Relaxed structures: Fm-3m BaS(100) on P212121 BaGeO3(001)

5 cells of BaS(100) on 4 of BaGeO3(001), with [011] along [100]; the film is strained by +1.7% and +0.9% in the plane and −0.2% along its normal. The learned potential PET-MAD placed the film on the substrate, for up to three pairs of terminations. DFT then relaxed up to 6 Å on each side of the interface, with the rest of the substrate held and the rest of the film rigid, and the same atoms of each slab alone.

The interface (54 Ba, 24 Ge, 72 O and 30 S atoms), relaxed in r2SCAN+rVV10:
180
Lattice="4.5937 0 0 0 22.8002 0 0 0 50.4" pbc="T T F"
O 1.079 5.239 7.397
O 1.079 10.939 7.397
O 1.079 16.639 7.397
O 1.079 22.339 7.397
Ba 3.303 1.008 7.8
Ba 3.303 6.708 7.8
Ba 3.303 12.408 7.8
Ba 3.303 18.108 7.8
O 1.075 2.298 8.328
O 1.075 7.998 8.328
O 1.075 13.698 8.328
O 1.075 19.398 8.328
Ge 0.784 3.985 8.511
Ge 0.784 9.685 8.511
Ge 0.784 15.385 8.511
Ge 0.784 21.085 8.511
O 3.581 4.011 8.85
O 3.581 9.711 8.85
O 3.581 15.411 8.85
O 3.581 21.111 8.85
O 1.282 4.425 10.211
O 1.282 10.125 10.211
O 1.282 15.825 10.211
O 1.282 21.525 10.211
Ge 3.059 4.561 10.479
Ge 3.059 10.261 10.479
Ge 3.059 15.961 10.479
Ge 3.059 21.661 10.479
O 3.354 0.567 10.564
O 3.354 6.267 10.564
O 3.354 11.968 10.564
O 3.354 17.668 10.564
Ba 0.997 1.797 11.284
Ba 0.997 7.497 11.284
Ba 0.997 13.197 11.284
Ba 0.997 18.897 11.284
O 3.405 3.496 11.784
O 3.405 9.196 11.784
O 3.405 14.896 11.784
O 3.405 20.596 11.784
O 1.17 0.644 13.658
O 1.17 6.344 13.658
O 1.17 12.044 13.658
O 1.17 17.744 13.658
Ba 3.554 4.665 14.134
Ba 3.554 10.365 14.134
Ba 3.554 16.065 14.134
Ba 3.554 21.765 14.134
O 1.196 3.449 14.789
O 1.196 9.149 14.789
O 1.196 14.849 14.789
O 1.196 20.549 14.789
Ge 1.488 1.754 14.938
Ge 1.488 7.454 14.938
Ge 1.488 13.154 14.938
Ge 1.488 18.854 14.938
O 3.272 1.648 15.255
O 3.272 7.348 15.255
O 3.272 13.048 15.255
O 3.272 18.748 15.255
O 0.975 1.202 16.579
O 0.975 6.902 16.579
O 0.975 12.602 16.579
O 0.975 18.302 16.579
Ge 3.785 1.097 16.897
Ge 3.785 6.797 16.897
Ge 3.785 12.497 16.897
Ge 3.785 18.197 16.897
O 3.493 5.101 17.046
O 3.493 10.802 17.046
O 3.493 16.502 17.046
O 3.493 22.202 17.046
Ba 1.257 3.885 17.7
Ba 1.257 9.585 17.7
Ba 1.257 15.285 17.7
Ba 1.257 20.985 17.7
O 3.467 2.206 18.177
O 3.467 7.906 18.177
O 3.467 13.606 18.177
O 3.467 19.306 18.177
O 1.085 16.361 20.041
O 1.16 10.674 20.055
O 1.064 22.21 20.058
O 1.137 5.074 20.16
Ba 3.3 12.412 20.476
Ba 3.324 18.066 20.463
Ba 3.303 1.033 20.565
Ba 3.296 6.745 20.571
O 1.091 19.319 20.92
O 1.078 13.555 21.172
Ge 0.763 20.978 21.229
O 1.054 2.337 21.316
Ge 0.765 15.246 21.305
O 1.062 7.998 21.398
Ge 0.818 9.714 21.445
Ge 0.819 4.041 21.52
O 3.578 20.985 21.546
O 3.575 15.286 21.599
O 3.657 10.005 21.75
O 3.674 4.338 21.904
O 1.284 15.813 22.93
O 1.285 21.401 22.899
O 1.366 10.376 23.018
O 1.382 4.567 23.14
Ge 3.075 15.922 23.215
O 3.37 17.615 23.23
Ge 3.075 21.499 23.205
O 3.378 0.387 23.28
Ge 3.118 10.232 23.468
Ge 3.123 4.448 23.65
Ba 1.037 1.521 24.041
Ba 1.016 18.753 23.963
Ba 1.056 13.194 24.127
Ba 1.069 7.419 24.197
O 3.419 11.776 24.18
O 3.421 5.994 24.338
O 3.396 8.833 24.393
O 3.385 20.351 24.438
O 3.375 2.977 24.494
O 3.405 14.864 24.515
S 1.117 0 26.971
Ba 3.429 10.989 26.993
Ba 3.42 15.695 27.05
S 1.116 18.082 27
Ba 3.406 20.513 27.053
Ba 3.405 2.309 27.157
S 1.12 4.443 27.173
Ba 3.412 6.582 27.159
S 1.119 8.801 27.16
S 1.116 13.362 27.158
S 3.418 11.183 30.232
S 3.416 15.777 30.236
Ba 1.118 18.057 30.228
S 3.414 20.366 30.234
S 3.413 2.104 30.289
Ba 1.117 4.399 30.315
S 3.415 6.64 30.302
Ba 1.12 8.924 30.288
Ba 1.121 13.451 30.266
Ba 1.116 22.651 30.251
Ba 3.416 2.095 33.451
S 1.119 4.375 33.451
Ba 3.416 6.655 33.451
S 1.119 8.935 33.451
Ba 3.416 11.215 33.451
S 1.119 13.495 33.451
Ba 3.416 15.775 33.451
S 1.119 18.055 33.451
Ba 3.416 20.335 33.451
S 1.119 22.615 33.451
S 3.416 2.095 36.637
Ba 1.119 4.375 36.637
S 3.416 6.655 36.637
Ba 1.119 8.935 36.637
S 3.416 11.215 36.637
Ba 1.119 13.495 36.637
S 3.416 15.775 36.637
Ba 1.119 18.055 36.637
S 3.416 20.335 36.637
Ba 1.119 22.615 36.637
Ba 3.42 2.1 39.832
S 1.119 4.381 39.839
Ba 3.42 6.66 39.832
S 1.119 8.941 39.839
Ba 3.42 11.22 39.832
S 1.119 13.501 39.839
Ba 3.42 15.78 39.832
S 1.119 18.061 39.839
Ba 3.42 20.34 39.832
S 1.119 22.621 39.839
Ba 1.121 4.375 42.949
Ba 1.121 8.935 42.949
Ba 1.121 13.495 42.949
Ba 1.121 18.055 42.949
Ba 1.121 22.615 42.949
S 3.417 2.097 42.951
S 3.417 6.657 42.951
S 3.417 11.217 42.951
S 3.417 15.777 42.951
S 3.417 20.337 42.951

The strained slab of Fm-3m BaS(100) alone (30 Ba and 30 S atoms), relaxed in r2SCAN+rVV10:
60
Lattice="4.5937 0 0 0 22.8002 0 0 0 30.24" pbc="T T F"
Ba 3.43 2.094 7.211
S 1.13 4.375 7.213
Ba 3.43 6.652 7.212
S 1.129 8.935 7.209
Ba 3.424 11.216 7.209
S 1.125 13.497 7.211
Ba 3.428 15.775 7.211
S 1.128 18.058 7.213
Ba 3.426 20.335 7.212
S 1.129 22.617 7.212
S 3.425 2.1 10.327
Ba 1.132 4.377 10.332
S 3.423 6.66 10.326
Ba 1.129 8.938 10.33
S 3.424 11.221 10.325
Ba 1.125 13.497 10.331
S 3.423 15.781 10.328
Ba 1.128 18.058 10.331
S 3.423 20.341 10.328
Ba 1.129 22.618 10.331
Ba 3.424 2.095 13.531
S 1.128 4.375 13.531
Ba 3.424 6.655 13.531
S 1.128 8.935 13.531
Ba 3.424 11.215 13.531
S 1.128 13.495 13.531
Ba 3.424 15.775 13.531
S 1.128 18.055 13.531
Ba 3.424 20.335 13.531
S 1.128 22.615 13.531
S 3.424 2.095 16.717
Ba 1.128 4.375 16.717
S 3.424 6.655 16.717
Ba 1.128 8.935 16.717
S 3.424 11.215 16.717
Ba 1.128 13.495 16.717
S 3.424 15.775 16.717
Ba 1.128 18.055 16.717
S 3.424 20.335 16.717
Ba 1.128 22.615 16.717
Ba 3.429 2.099 19.913
S 1.127 4.38 19.919
Ba 3.429 6.659 19.913
S 1.127 8.94 19.919
Ba 3.429 11.219 19.913
S 1.127 13.5 19.919
Ba 3.429 15.779 19.913
S 1.127 18.06 19.919
Ba 3.429 20.339 19.913
S 1.127 22.62 19.919
S 3.426 2.096 23.032
Ba 1.13 4.375 23.029
S 3.426 6.656 23.032
Ba 1.13 8.935 23.029
S 3.426 11.216 23.032
Ba 1.13 13.495 23.029
S 3.426 15.776 23.032
Ba 1.13 18.055 23.029
S 3.426 20.336 23.032
Ba 1.13 22.615 23.029
